Relaxed structures from a DFT study of an O vacancy near the interface of amorphous SiO2 on amorphous InGaZnO4 (model 2)

They can include metastable forms and reference structures, such as a clean host or a free molecule. Learned potentials proposed many of the starting structures, and made any amorphous part.

A reaction's end (Ga20H2In20O149Si35Zn20, charge +2), relaxed in r2SCAN:
246
Lattice="11 0 0 0 11 0 0 0 26.7144" pbc="T T T"
O 6.903 1.419 0.093
In 0.041 9.064 0.097
Zn 8.985 1.09 0.209
H 7.083 3.887 0.162
In 8.735 6.184 0.226
O 3.503 9.046 0.15
Zn 10.616 3.493 0.663
O 6.743 6.783 0.695
O 6.781 9.401 0.865
Zn 5.868 0.092 0.972
O 9.697 10.492 1.006
Ga 2.531 10.527 1.138
Zn 2.672 7.549 1.252
O 9.752 7.752 1.31
O 9.354 2.366 1.707
Zn 2.257 2.576 1.744
O 4.002 6.235 1.67
O 4.22 0.032 1.812
O 1.428 9.172 1.831
O 0.902 4.076 2.031
O 9.018 5.25 2.102
O 1.591 0.85 2.158
In 8.442 9.259 2.316
Zn 10.522 0.741 2.469
Zn 10.757 6.514 2.459
In 5.749 6.643 2.602
O 3.497 3.332 2.932
In 7.982 3.357 2.889
O 1.553 6.835 2.929
In 2.908 5.267 3.231
O 6.561 1.972 3.4
O 7.492 7.63 3.429
Ga 4.569 10.25 3.491
O 8.928 10.85 3.551
O 6.779 5.049 3.67
Ga 1.642 8.591 3.671
O 3.541 8.745 3.7
O 6.386 10.164 3.72
In 0.169 3.64 3.936
Ga 8.498 5.992 3.875
Zn 4.759 2.392 4.024
O 0.129 1.643 4.215
Zn 1.899 0.828 4.309
O 4.477 6.275 4.405
O 10.104 6.724 4.394
O 3.862 0.615 4.508
Ga 7.319 0.65 4.517
O 9.215 4.091 4.469
O 0.913 10.021 4.625
O 1.599 4.697 5.107
Zn 6.898 8.671 5.144
Zn 10.058 0.091 5.182
Ga 5.723 5.146 5.372
Ga 3.725 7.722 5.466
O 1.799 7.778 5.539
O 4.546 3.66 5.568
O 8.639 1.396 5.657
O 5.047 9.014 5.947
O 6.672 6.742 6.095
O 8.354 9.572 6.064
O 6.205 0.937 6.231
O 2.318 1.828 6.232
Ga 2.777 3.633 6.181
In 0.234 6.366 6.189
O 7.033 4.22 6.415
In 4.325 0.057 6.533
In 9.063 3.275 6.508
Ga 1.088 9.498 6.479
O 10.987 10.992 6.931
O 4.013 6.64 7.002
O 9.536 5.348 7.071
Zn 7.907 0.415 7.335
Zn 6.185 2.674 7.301
Ga 7.738 5.811 7.326
O 2.706 9.871 7.251
Ga 0.891 1.501 7.428
O 10.938 3.073 7.445
O 10.871 8.32 7.426
Zn 5.581 7.743 7.499
Ga 9.045 8.843 7.583
O 2.81 4.123 7.934
O 8.057 2.281 8.16
O 1.083 6.095 8.196
Ga 2.995 5.985 8.374
O 8.186 7.413 8.354
O 4.433 0.628 8.577
Zn 0.188 4.444 8.833
O 8.383 10.133 8.774
Zn 3.365 2.5 8.88
O 5.411 3.06 9.01
O 5.425 8.766 9.03
O 1.694 1.423 9.076
O 7.214 5.228 9.056
Ga 0.673 7.821 9.237
In 3.54 9.723 9.183
O 2.591 7.742 9.521
O 4.212 5.778 9.792
Ga 8.731 6.158 9.816
Ga 8.616 2.693 9.855
Ga 5.676 4.644 9.921
O 0.517 9.581 10.011
Zn 9.825 10.557 10.046
O 9.985 1.493 10.134
O 9.504 4.374 10.17
O 10.329 7.074 10.221
In 7.015 8.917 10.325
In 5.283 1.337 10.45
Ga 0.714 1.958 10.516
O 3.685 2.624 10.85
O 1.045 3.809 10.766
O 7.361 2.133 11.115
Ga 3.725 7.073 11.13
O 3.492 10.598 11.059
O 7.887 7.096 11.176
O 6.089 10.611 11.307
O 8.72 9.719 11.521
Ga 2.738 3.907 11.648
O 5.915 4.725 11.747
In 1.57 10.101 11.737
O 5.326 7.868 11.849
Zn 10.563 4.646 11.934
O 0.917 1.091 12.098
O 2.998 5.671 12.214
In 9.659 7.93 12.254
O 2.719 8.253 12.256
In 7.608 0.365 12.473
Zn 6.925 3.374 12.684
O 10.792 6.287 12.831
In 6.698 6.394 12.776
In 4.394 9.635 12.761
Zn 1.476 7.033 13.155
O 0.311 9.05 13.281
O 2.559 3.413 13.412
O 6.159 1.829 13.482
O 8.087 4.727 13.521
O 10.341 3.452 13.603
O 9 0.721 13.839
O 8.171 7.564 13.828
O 2.452 10.468 13.789
In 0.941 2.081 13.898
O 5.628 10.461 14.174
In 3.463 5.057 14.253
O 5.274 6.206 14.395
Si 1.143 9.838 14.473
Si 9.173 4.086 14.572
Si 5.607 0.974 14.758
O 0.177 0.058 14.984
O 2.171 6.489 15.057
Si 9.535 10.974 15.136
O 4.149 1.498 15.247
O 8.969 9.489 15.321
O 8.292 3.012 15.413
Si 8.171 8.099 15.356
O 4.027 8.223 15.605
O 1.634 2.447 15.739
Si 5.299 7.221 15.696
O 1.43 8.898 15.744
O 9.846 5.001 15.752
O 6.604 8.128 15.794
O 6.604 1.127 16.039
Si 2.519 7.751 16.034
Si 3.158 2.386 16.144
O 3.87 3.961 16.139
O 9.203 0.779 16.488
Si 7.99 1.84 16.476
O 8.88 7.237 16.506
O 5.091 6.2 16.941
Si 9.376 5.821 17.073
Si 4.629 4.73 17.409
O 2.535 7.492 17.615
O 3.158 1.948 17.689
O 5.876 3.856 17.868
O 8.185 5.066 17.873
O 7.971 2.41 17.986
O 10.516 6.123 18.184
O 0.728 0.777 18.418
Si 7.375 3.814 18.478
O 3.592 4.84 18.62
Si 2.002 1.765 18.795
Si 2.533 7.923 19.171
O 1.371 3.175 19.277
O 9.835 9.766 19.275
O 2.948 9.461 19.43
Si 10.828 0.046 19.564
Si 10.832 6.539 19.719
O 1.077 7.558 19.747
O 2.86 1.075 19.995
O 3.583 7.049 20.017
O 7.353 3.836 20.098
Si 3.763 5.462 20.11
O 9.893 1.121 20.368
O 0.138 5.161 20.543
O 9.662 7.405 20.47
Si 2.52 10.588 20.519
O 5.255 5.289 20.645
Si 9.271 8.975 20.614
O 0.922 10.501 20.644
Si 1.26 3.988 20.668
O 2.674 4.709 21.031
O 7.678 9.026 20.993
Si 6.438 4.435 21.276
Si 9.374 0.577 21.807
O 0.979 2.879 21.82
O 7.751 0.526 21.945
O 9.788 9.959 21.869
O 3.152 10.422 21.976
O 5.753 3.279 22.178
O 7.311 5.434 22.198
Si 7.218 9.998 22.233
O 5.629 9.867 22.331
O 10.014 1.512 22.959
Si 4.359 10.586 23.002
Si 0.442 2.249 23.19
O 4.8 1.105 23.343
O 9.607 4.925 23.359
Si 8.303 5.864 23.357
O 8.835 7.372 23.372
Si 5.18 2.641 23.519
O 7.794 9.679 23.741
O 1.347 1.194 24.049
O 3.852 3.365 24.151
O 0.445 3.455 24.271
O 0.865 6.015 24.302
Si 8.861 8.652 24.38
O 3.898 9.921 24.394
Si 10.746 4.867 24.493
O 6.371 2.886 24.65
H 7.075 4.762 24.816
O 7.552 5.607 24.831
O 3.142 7.365 24.792
O 10.273 9.141 24.893
Si 2.001 6.386 25.399
O 5.528 8.219 25.446
Si 3.957 8.65 25.372
Si 1.155 1.254 25.671
Si 3.369 3.517 25.688
O 8.127 8.048 25.759
O 2.702 4.967 25.906
O 10.124 4.897 26.023
O 10.732 1.811 26.219
O 2.311 2.366 26.257
Si 6.25 2.813 26.272
O 1.501 10.798 26.287
Si 6.684 8.16 26.531
O 4.692 3.156 26.622
O 1.264 7.147 26.621

A reaction's end (Ga20H2In20O149Si35Zn20, charge +2), relaxed in r2SCAN:
246
Lattice="11 0 0 0 11 0 0 0 26.7144" pbc="T T T"
Zn 9.638 1.118 0.039
In 0.047 8.996 0.124
O 3.484 9.001 0.168
In 8.557 6.092 0.332
O 7.394 4.076 0.404
Zn 10.758 3.676 0.685
O 6.675 7.021 0.847
O 6.905 9.678 0.853
O 9.883 10.517 1.008
Zn 2.634 7.518 1.217
Ga 2.631 10.53 1.151
O 9.711 7.748 1.339
O 9.503 2.355 1.6
Zn 2.413 2.557 1.717
O 3.92 6.214 1.695
Zn 6.176 0.222 1.825
O 1.455 9.196 1.821
O 4.292 10.94 1.905
O 1.045 4.055 2.111
O 1.691 0.869 2.203
O 9.132 5.276 2.184
In 8.498 9.187 2.32
Zn 10.601 0.74 2.486
In 7.903 3.399 2.47
Zn 10.683 6.549 2.543
In 5.666 6.599 2.646
O 3.705 3.357 2.815
O 1.487 6.83 2.924
O 6.614 1.782 3.086
In 2.826 5.199 3.192
O 7.473 7.573 3.478
O 8.921 10.803 3.521
O 6.734 4.964 3.606
Ga 4.499 10.141 3.594
Ga 1.613 8.565 3.653
O 3.506 8.636 3.725
O 6.358 10.166 3.692
In 0.075 3.606 3.906
Ga 8.455 5.873 3.934
Zn 4.781 2.312 3.975
O 0.118 1.608 4.226
Zn 1.904 0.817 4.314
O 9.098 3.966 4.386
O 4.425 6.184 4.434
O 3.868 0.582 4.544
Ga 7.362 0.615 4.506
O 10.038 6.662 4.484
O 0.911 9.991 4.626
O 1.585 4.619 5.066
Zn 6.916 8.585 5.147
Zn 10.077 0.041 5.167
Ga 5.707 5.058 5.331
O 4.557 3.548 5.547
Ga 3.692 7.654 5.478
O 1.765 7.737 5.556
O 8.651 1.329 5.653
O 5.041 8.982 5.888
Ga 2.77 3.577 6.144
O 6.639 6.675 6.084
O 8.335 9.543 6.058
O 6.205 0.932 6.166
O 2.296 1.78 6.228
In 0.217 6.33 6.214
O 7.017 4.174 6.398
In 9.037 3.231 6.458
Ga 1.09 9.454 6.485
In 4.337 0.027 6.551
O 10.982 10.944 6.934
O 3.987 6.642 7.036
O 9.512 5.283 7.075
O 2.712 9.832 7.249
Zn 7.902 0.386 7.328
Zn 6.157 2.646 7.297
Ga 7.713 5.762 7.318
Ga 0.869 1.467 7.423
O 10.906 3.03 7.425
O 10.859 8.289 7.443
Zn 5.577 7.715 7.484
Ga 9.034 8.814 7.579
O 2.823 4.096 7.887
O 8.033 2.25 8.139
O 1.06 6.053 8.213
O 8.169 7.373 8.32
Ga 2.967 5.942 8.378
O 4.431 0.611 8.573
Zn 0.104 4.419 8.804
O 8.367 10.103 8.768
Zn 3.342 2.487 8.871
O 5.393 3.041 9.007
O 5.422 8.769 8.995
O 1.677 1.407 9.072
O 7.177 5.211 9.05
In 3.526 9.7 9.188
Ga 0.651 7.803 9.251
O 2.564 7.726 9.535
Ga 8.589 2.673 9.836
O 4.167 5.745 9.806
Ga 8.694 6.147 9.806
Ga 5.644 4.625 9.924
O 0.489 9.563 10.023
Zn 9.801 10.546 10.045
O 9.967 1.482 10.112
O 9.472 4.36 10.155
O 10.294 7.058 10.216
In 6.982 8.916 10.329
In 5.259 1.335 10.457
Ga 0.694 1.952 10.509
O 3.66 2.624 10.839
O 1.021 3.801 10.762
O 7.341 2.125 11.107
Ga 3.687 7.064 11.136
O 3.473 10.588 11.056
O 7.856 7.095 11.161
O 6.065 10.608 11.308
O 8.693 9.718 11.52
Ga 2.713 3.906 11.645
O 5.897 4.717 11.745
In 1.549 10.099 11.738
O 5.297 7.868 11.832
Zn 10.549 4.649 11.92
O 0.894 1.089 12.093
O 2.964 5.669 12.222
In 9.636 7.929 12.243
O 2.697 8.252 12.271
In 7.582 0.359 12.48
Zn 6.929 3.376 12.678
O 10.771 6.29 12.823
In 6.674 6.394 12.767
In 4.37 9.632 12.773
Zn 1.449 7.038 13.177
O 0.286 9.051 13.283
O 2.55 3.406 13.407
O 6.141 1.841 13.473
O 8.083 4.742 13.503
O 10.335 3.468 13.6
O 8.989 0.759 13.822
O 8.142 7.58 13.811
O 2.428 10.472 13.788
In 0.924 2.085 13.893
O 5.63 10.473 14.164
In 3.439 5.055 14.257
O 5.25 6.213 14.381
Si 1.117 9.843 14.472
Si 9.17 4.113 14.565
Si 5.598 0.987 14.753
O 0.153 0.066 14.979
Si 9.508 0.005 15.123
O 2.154 6.491 15.073
O 4.13 1.488 15.236
Si 8.144 8.123 15.335
O 8.914 9.528 15.289
O 8.282 3.05 15.413
O 4.006 8.236 15.583
O 1.624 2.458 15.731
O 9.847 5.039 15.734
Si 5.275 7.228 15.682
O 1.407 8.902 15.742
O 6.581 8.132 15.784
O 6.59 1.165 16.036
Si 2.505 7.764 16.039
Si 3.148 2.386 16.134
O 3.879 3.952 16.128
O 9.184 0.811 16.477
Si 7.977 1.878 16.477
O 8.882 7.279 16.479
O 5.06 6.21 16.925
Si 9.383 5.868 17.054
Si 4.619 4.736 17.405
O 2.539 7.534 17.622
O 3.15 1.946 17.677
O 8.193 5.108 17.849
O 5.881 3.9 17.891
O 7.968 2.454 17.986
O 10.519 6.191 18.163
O 0.721 0.79 18.444
Si 7.389 3.867 18.483
O 3.561 4.838 18.597
Si 2 1.781 18.793
O 1.362 3.195 19.25
Si 2.567 7.929 19.189
O 9.847 9.806 19.323
O 2.993 9.462 19.467
Si 10.86 0.064 19.619
Si 10.831 6.563 19.714
O 1.121 7.529 19.777
O 2.87 1.101 19.986
O 3.65 7.044 19.987
O 7.405 3.925 20.101
Si 3.74 5.447 20.094
O 9.965 1.131 20.48
O 0.067 5.156 20.509
O 9.679 7.436 20.479
Si 2.568 10.614 20.534
Si 1.215 4.013 20.634
O 5.187 5.144 20.665
Si 9.303 9 20.659
O 0.973 10.492 20.663
O 2.598 4.777 21.004
O 7.717 9.082 21.055
Si 6.434 4.392 21.298
O 0.962 2.906 21.785
Si 9.503 0.553 21.927
O 9.868 9.926 21.931
O 3.22 10.504 21.985
O 7.881 0.553 22.099
O 5.917 3.14 22.176
O 7.141 5.457 22.285
Si 7.275 10.039 22.312
O 5.684 9.959 22.379
Si 4.399 10.654 23.048
O 10.218 1.42 23.096
Si 0.556 2.345 23.223
O 4.837 1.147 23.472
Si 5.293 2.665 23.57
O 9.322 4.821 23.577
Si 8.017 5.763 23.569
O 8.637 7.246 23.564
O 7.825 9.662 23.814
O 3.981 3.539 24.022
O 1.659 1.471 24.05
O 0.42 3.617 24.201
O 0.63 6.213 24.209
O 3.903 9.967 24.407
Si 10.628 4.962 24.509
Si 8.82 8.579 24.474
O 3.075 7.483 24.703
O 6.423 2.899 24.765
O 10.254 9.08 24.925
O 7.167 5.451 24.977
Si 1.855 6.552 25.233
H 8.505 0.727 25.274
H 8.281 1.45 25.421
Si 3.948 8.698 25.376
Si 3.536 3.913 25.537
O 5.533 8.31 25.503
Si 1.63 1.484 25.678
O 2.471 5.098 25.658
Si 6.464 4.17 25.803
O 8.098 8.063 25.881
O 10.136 5.022 26.085
O 1.849 0.008 26.252
O 0.24 2.071 26.286
O 2.817 2.572 26.256
O 4.916 4.353 26.277
O 1.223 7.231 26.556
Si 6.666 8.358 26.624

A reaction's end (Ga20H2In20O149Si35Zn20, charge +2), relaxed in HSE06:
246
Lattice="11 0 0 0 11 0 0 0 26.7144" pbc="T T T"
O 6.874 1.391 0.06
H 7.078 3.857 0.132
In 0.047 9.062 0.093
O 3.5 9.052 0.121
Zn 8.972 1.075 0.193
In 8.747 6.192 0.236
Zn 10.583 3.49 0.665
O 6.755 6.765 0.692
Zn 5.836 0.043 0.903
O 6.788 9.374 0.859
O 9.697 10.48 0.997
Ga 2.523 10.537 1.136
Zn 2.691 7.554 1.239
O 9.765 7.75 1.307
O 9.313 2.356 1.686
Zn 2.24 2.6 1.748
O 4.026 6.255 1.698
O 4.22 0.006 1.807
O 1.438 9.171 1.823
O 0.862 4.07 2.037
O 9.012 5.246 2.095
O 1.599 0.86 2.153
In 8.454 9.256 2.305
Zn 10.515 0.75 2.459
Zn 10.781 6.511 2.457
In 5.777 6.635 2.606
In 7.992 3.353 2.901
O 1.578 6.842 2.928
O 3.471 3.355 2.951
In 2.937 5.294 3.254
O 6.569 1.997 3.435
O 7.507 7.632 3.418
Ga 4.572 10.266 3.497
O 8.924 10.838 3.543
O 6.798 5.057 3.676
Ga 1.661 8.597 3.67
O 3.548 8.762 3.723
O 6.381 10.171 3.743
Ga 8.516 5.989 3.858
Zn 4.751 2.407 4.029
In 0.186 3.643 3.953
O 0.126 1.65 4.194
Zn 1.897 0.831 4.318
O 4.498 6.291 4.414
O 10.121 6.704 4.387
O 3.869 0.62 4.528
Ga 7.319 0.652 4.52
O 9.231 4.08 4.459
O 0.926 10.018 4.625
O 1.6 4.709 5.108
Zn 6.908 8.675 5.147
Zn 10.061 0.092 5.176
Ga 5.742 5.154 5.374
Ga 3.733 7.732 5.476
O 1.804 7.784 5.541
O 4.548 3.69 5.564
O 8.64 1.394 5.655
O 5.058 9.012 5.965
O 6.674 6.736 6.108
O 8.366 9.568 6.071
O 6.212 0.935 6.249
O 2.297 1.865 6.216
Ga 2.784 3.656 6.181
In 0.239 6.382 6.19
O 7.048 4.219 6.416
In 4.354 0.039 6.543
In 9.061 3.272 6.498
Ga 1.105 9.508 6.48
O 0.011 0.003 6.917
O 9.546 5.346 7.045
O 3.999 6.661 7.015
Zn 7.919 0.413 7.336
Zn 6.203 2.679 7.314
Ga 7.755 5.809 7.322
O 2.721 9.881 7.258
Ga 0.893 1.519 7.422
O 10.916 3.071 7.45
O 10.884 8.334 7.431
Zn 5.58 7.736 7.512
Ga 9.055 8.842 7.588
O 2.82 4.14 7.931
O 8.069 2.284 8.164
O 1.076 6.102 8.197
O 8.209 7.403 8.338
Ga 2.987 5.997 8.381
O 4.43 0.631 8.582
Zn 0.153 4.461 8.818
O 8.389 10.125 8.775
Zn 3.355 2.518 8.893
O 5.416 3.071 9.019
O 5.433 8.773 9.039
O 1.68 1.453 9.075
O 7.203 5.252 9.051
Ga 0.665 7.83 9.247
In 3.551 9.72 9.186
O 2.579 7.749 9.528
O 4.206 5.791 9.798
Ga 8.714 6.177 9.82
Ga 8.618 2.695 9.86
Ga 5.672 4.662 9.92
O 0.501 9.581 10.037
Zn 9.81 10.558 10.063
O 9.978 1.497 10.161
O 9.491 4.385 10.163
O 10.312 7.088 10.22
In 6.998 8.938 10.344
In 5.289 1.356 10.434
Ga 0.707 1.958 10.526
O 1.038 3.801 10.79
O 3.7 2.638 10.858
O 7.359 2.139 11.118
Ga 3.71 7.07 11.145
O 3.472 10.571 11.058
O 7.867 7.114 11.177
O 6.079 10.638 11.296
O 8.692 9.721 11.531
Ga 2.728 3.898 11.665
O 5.934 4.743 11.741
In 1.56 10.098 11.746
Zn 10.553 4.645 11.942
O 5.307 7.875 11.863
O 0.927 1.094 12.107
O 3.001 5.66 12.223
In 9.637 7.936 12.255
O 2.704 8.246 12.263
In 7.587 0.377 12.472
Zn 6.912 3.379 12.691
O 10.772 6.3 12.813
In 6.683 6.405 12.779
In 4.369 9.633 12.757
Zn 1.453 7.039 13.17
O 0.299 9.046 13.281
O 2.552 3.422 13.429
O 6.159 1.824 13.49
O 10.329 3.439 13.61
O 8.073 4.711 13.556
O 8.153 7.559 13.83
O 2.431 10.459 13.788
O 8.956 0.667 13.864
In 0.939 2.087 13.9
O 5.591 10.464 14.16
In 3.449 5.063 14.262
O 5.26 6.204 14.398
Si 1.124 9.834 14.473
Si 9.165 4.062 14.588
Si 5.596 0.968 14.755
O 0.155 0.045 14.985
O 2.164 6.492 15.056
O 4.147 1.507 15.249
Si 9.517 10.937 15.153
O 8.986 9.442 15.349
O 8.305 2.978 15.432
Si 8.157 8.072 15.363
O 4.019 8.215 15.613
O 1.633 2.427 15.737
Si 5.288 7.214 15.7
O 1.424 8.894 15.741
O 9.848 4.972 15.763
O 6.591 8.123 15.793
O 6.592 1.103 16.035
Si 2.511 7.75 16.034
Si 3.153 2.385 16.146
O 3.853 3.963 16.143
O 9.179 0.735 16.505
Si 7.977 1.804 16.482
O 8.838 7.184 16.506
O 5.084 6.193 16.94
Si 9.373 5.79 17.08
Si 4.628 4.723 17.408
O 2.522 7.482 17.61
O 3.156 1.948 17.689
O 5.881 3.853 17.842
O 8.209 5.018 17.894
O 7.942 2.371 17.992
O 10.513 6.125 18.177
O 0.736 0.777 18.42
Si 7.367 3.783 18.476
O 3.609 4.831 18.63
Si 2.009 1.759 18.799
Si 2.532 7.914 19.162
O 1.383 3.164 19.292
O 9.845 9.767 19.263
O 2.944 9.451 19.41
Si 10.837 0.043 19.559
Si 10.833 6.534 19.711
O 1.084 7.542 19.744
O 2.87 1.06 19.987
O 3.589 7.05 20.005
O 7.322 3.809 20.091
Si 3.766 5.465 20.114
O 9.901 1.117 20.358
O 0.134 5.155 20.529
O 9.67 7.41 20.456
Si 2.526 10.573 20.503
Si 9.28 8.977 20.596
O 0.93 10.495 20.635
Si 1.26 3.992 20.67
O 5.249 5.296 20.663
O 2.667 4.724 21.029
O 7.689 9.028 20.973
Si 6.426 4.421 21.273
Si 9.381 0.573 21.793
O 0.98 2.897 21.832
O 7.762 0.52 21.934
O 9.792 9.958 21.85
O 3.167 10.39 21.952
O 5.735 3.267 22.166
O 7.316 5.406 22.186
Si 7.236 9.992 22.218
O 5.649 9.863 22.315
O 10.016 1.509 22.943
Si 4.37 10.568 22.976
Si 0.434 2.255 23.191
O 4.785 1.091 23.316
O 9.606 4.929 23.358
Si 8.292 5.849 23.351
O 8.815 7.358 23.362
Si 5.164 2.623 23.501
O 7.811 9.671 23.726
O 1.335 1.202 24.051
O 3.841 3.346 24.136
O 0.418 3.45 24.279
O 0.866 6.004 24.302
Si 8.858 8.631 24.371
O 3.921 9.901 24.368
Si 10.737 4.869 24.495
O 6.353 2.861 24.628
H 7.063 4.745 24.798
O 7.538 5.586 24.813
O 3.144 7.359 24.769
O 10.268 9.103 24.899
Si 2.008 6.382 25.385
Si 3.959 8.638 25.353
O 5.524 8.198 25.452
Si 1.149 1.264 25.671
Si 3.367 3.512 25.671
O 8.121 8.029 25.748
O 2.72 4.97 25.887
O 10.111 4.91 26.02
O 10.727 1.808 26.222
O 2.301 2.378 26.25
Si 6.238 2.791 26.246
O 1.498 10.81 26.285
Si 6.685 8.135 26.526
O 4.686 3.146 26.602
O 1.285 7.146 26.607

A reaction's end (Ga20H2In20O149Si35Zn20, charge +2), relaxed in HSE06:
246
Lattice="11 0 0 0 11 0 0 0 26.7144" pbc="T T T"
Zn 9.643 1.093 0.007
In 0.033 8.961 0.133
O 3.478 9.003 0.146
In 8.547 6.084 0.337
O 7.384 4.087 0.4
Zn 10.734 3.663 0.682
O 6.68 7.018 0.852
O 6.914 9.665 0.855
O 9.893 10.499 0.994
Ga 2.627 10.537 1.141
Zn 2.648 7.52 1.203
O 9.703 7.736 1.345
O 9.472 2.335 1.565
Zn 2.392 2.572 1.713
O 3.928 6.221 1.719
Zn 6.166 0.212 1.822
O 1.462 9.193 1.808
O 4.287 10.923 1.909
O 1.012 4.056 2.119
O 1.697 0.87 2.197
O 9.121 5.265 2.176
In 8.496 9.173 2.314
Zn 10.597 0.737 2.464
In 7.909 3.385 2.464
Zn 10.687 6.532 2.545
In 5.679 6.579 2.649
O 3.666 3.36 2.845
O 1.492 6.834 2.92
O 6.616 1.782 3.086
In 2.827 5.211 3.2
O 7.472 7.561 3.475
O 8.909 10.778 3.511
O 6.741 4.956 3.607
Ga 1.623 8.566 3.646
Ga 4.491 10.146 3.6
O 3.506 8.641 3.743
O 6.345 10.166 3.695
In 0.089 3.598 3.924
Ga 8.46 5.856 3.922
Zn 4.77 2.313 3.981
O 0.106 1.603 4.198
Zn 1.897 0.812 4.315
O 9.108 3.95 4.37
O 4.432 6.184 4.436
Ga 7.358 0.604 4.497
O 10.038 6.635 4.481
O 3.869 0.575 4.567
O 0.916 9.98 4.621
O 1.585 4.622 5.06
Zn 6.918 8.572 5.149
Zn 10.078 0.041 5.156
Ga 5.715 5.057 5.331
O 4.562 3.559 5.55
Ga 3.691 7.649 5.481
O 8.642 1.32 5.64
O 1.762 7.738 5.556
O 5.045 8.968 5.899
Ga 2.774 3.59 6.139
O 6.633 6.657 6.095
O 8.333 9.531 6.065
O 6.206 0.92 6.173
O 2.266 1.81 6.205
In 0.212 6.349 6.212
In 9.023 3.217 6.439
O 7.028 4.166 6.393
Ga 1.1 9.458 6.482
In 4.363 10.995 6.561
O -0.001 10.949 6.916
O 3.966 6.653 7.045
O 9.518 5.271 7.059
Zn 7.904 0.375 7.323
Zn 6.162 2.644 7.301
Ga 7.722 5.749 7.315
O 2.72 9.835 7.257
Ga 0.866 1.478 7.414
O 10.873 3.017 7.411
O 10.864 8.299 7.446
Zn 5.565 7.699 7.496
Ga 9.035 8.808 7.582
O 2.827 4.105 7.878
O 8.035 2.244 8.137
O 1.045 6.054 8.204
O 8.185 7.356 8.302
Ga 2.951 5.945 8.382
O 4.424 0.606 8.574
Zn 0.033 4.441 8.755
O 8.367 10.09 8.767
Zn 3.325 2.503 8.884
O 5.391 3.045 9.01
O 7.157 5.229 9.045
O 5.423 8.769 9.002
O 1.656 1.438 9.068
In 3.531 9.689 9.191
Ga 0.637 7.808 9.259
O 2.546 7.725 9.54
Ga 8.584 2.667 9.834
O 4.154 5.752 9.809
Ga 8.671 6.161 9.808
Ga 5.632 4.634 9.922
O 0.469 9.558 10.048
O 9.956 1.481 10.136
O 9.455 4.364 10.138
Zn 9.782 10.542 10.058
O 10.271 7.067 10.211
In 6.959 8.93 10.347
In 5.261 1.346 10.436
Ga 0.68 1.953 10.518
O 3.676 2.634 10.847
O 1.013 3.786 10.8
O 7.334 2.126 11.105
Ga 3.667 7.055 11.149
O 3.45 10.555 11.054
O 7.832 7.108 11.161
O 6.052 10.629 11.294
O 8.661 9.714 11.527
Ga 2.703 3.889 11.665
O 5.913 4.731 11.737
In 1.535 10.092 11.747
O 5.274 7.87 11.843
Zn 10.544 4.645 11.925
O 0.9 1.087 12.101
O 2.966 5.653 12.233
In 9.611 7.93 12.243
O 2.679 8.24 12.276
In 7.559 0.366 12.476
Zn 6.913 3.377 12.682
O 10.75 6.301 12.802
In 6.656 6.399 12.769
In 4.341 9.624 12.769
Zn 1.423 7.043 13.194
O 0.273 9.043 13.285
O 2.548 3.408 13.429
O 6.143 1.831 13.481
O 8.067 4.722 13.537
O 10.322 3.45 13.606
O 8.945 0.701 13.844
O 8.122 7.571 13.81
O 2.408 10.458 13.786
In 0.922 2.089 13.894
O 5.594 10.471 14.147
In 3.425 5.061 14.267
O 5.237 6.208 14.384
Si 1.099 9.836 14.473
Si 9.16 4.086 14.579
Si 5.587 0.976 14.749
O 0.132 0.052 14.978
O 2.147 6.493 15.076
Si 9.492 10.966 15.138
O 4.13 1.493 15.235
Si 8.131 8.095 15.34
O 8.933 9.479 15.316
O 8.294 3.013 15.432
O 4 8.227 15.586
O 1.625 2.434 15.729
O 9.85 5.007 15.743
Si 5.266 7.221 15.684
O 1.402 8.897 15.74
O 6.568 8.127 15.782
O 6.58 1.136 16.031
Si 2.499 7.764 16.04
Si 3.146 2.383 16.133
O 3.867 3.952 16.131
O 9.162 0.765 16.491
Si 7.964 1.84 16.483
O 8.839 7.222 16.476
O 5.054 6.201 16.922
Si 9.383 5.835 17.058
Si 4.62 4.728 17.402
O 2.538 7.532 17.62
O 3.153 1.946 17.675
O 5.889 3.898 17.869
O 8.223 5.057 17.871
O 7.939 2.41 17.992
O 10.521 6.198 18.151
O 0.735 0.789 18.443
Si 7.386 3.833 18.482
O 3.579 4.829 18.605
Si 2.011 1.776 18.793
Si 2.577 7.922 19.185
O 1.376 3.186 19.258
O 9.862 9.811 19.311
O 3.004 9.452 19.462
Si 10.876 0.062 19.614
Si 10.838 6.564 19.699
O 1.133 7.518 19.769
O 2.886 1.089 19.976
O 3.662 7.039 19.979
O 7.384 3.896 20.097
Si 3.744 5.444 20.097
O 9.982 1.129 20.471
O 0.066 5.155 20.487
O 9.693 7.443 20.462
Si 2.583 10.605 20.524
Si 1.215 4.019 20.629
Si 9.317 9.005 20.641
O 5.178 5.129 20.689
O 0.989 10.489 20.653
O 2.591 4.789 21
O 7.734 9.085 21.036
Si 6.435 4.38 21.299
O 0.955 2.93 21.791
Si 9.518 0.551 21.913
O 9.879 9.928 21.913
O 3.241 10.495 21.97
O 7.899 0.548 22.086
O 5.942 3.136 22.195
O 7.155 5.454 22.262
Si 7.297 10.036 22.295
O 5.708 9.96 22.359
Si 4.421 10.646 23.029
O 10.227 1.418 23.083
Si 0.551 2.357 23.221
O 4.85 1.137 23.46
Si 5.306 2.651 23.576
O 9.318 4.825 23.576
Si 8.01 5.756 23.559
O 8.623 7.238 23.562
O 7.842 9.658 23.798
O 1.659 1.494 24.044
O 3.996 3.527 24.017
O 0.397 3.616 24.209
O 0.624 6.211 24.204
O 3.932 9.957 24.385
Si 10.618 4.967 24.511
Si 8.815 8.566 24.471
O 3.069 7.497 24.68
O 6.42 2.875 24.785
O 10.246 9.054 24.938
O 7.151 5.432 24.953
H 8.475 0.699 25.237
Si 1.857 6.559 25.211
H 8.248 1.418 25.389
Si 3.95 8.698 25.362
Si 3.543 3.922 25.52
O 5.528 8.3 25.515
O 2.49 5.112 25.619
Si 1.64 1.504 25.669
Si 6.462 4.164 25.797
O 8.089 8.051 25.874
O 10.123 5.033 26.083
O 1.895 0.04 26.236
O 0.245 2.064 26.284
O 2.811 2.602 26.25
O 4.917 4.356 26.267
O 1.235 7.228 26.541
Si 6.666 8.349 26.626
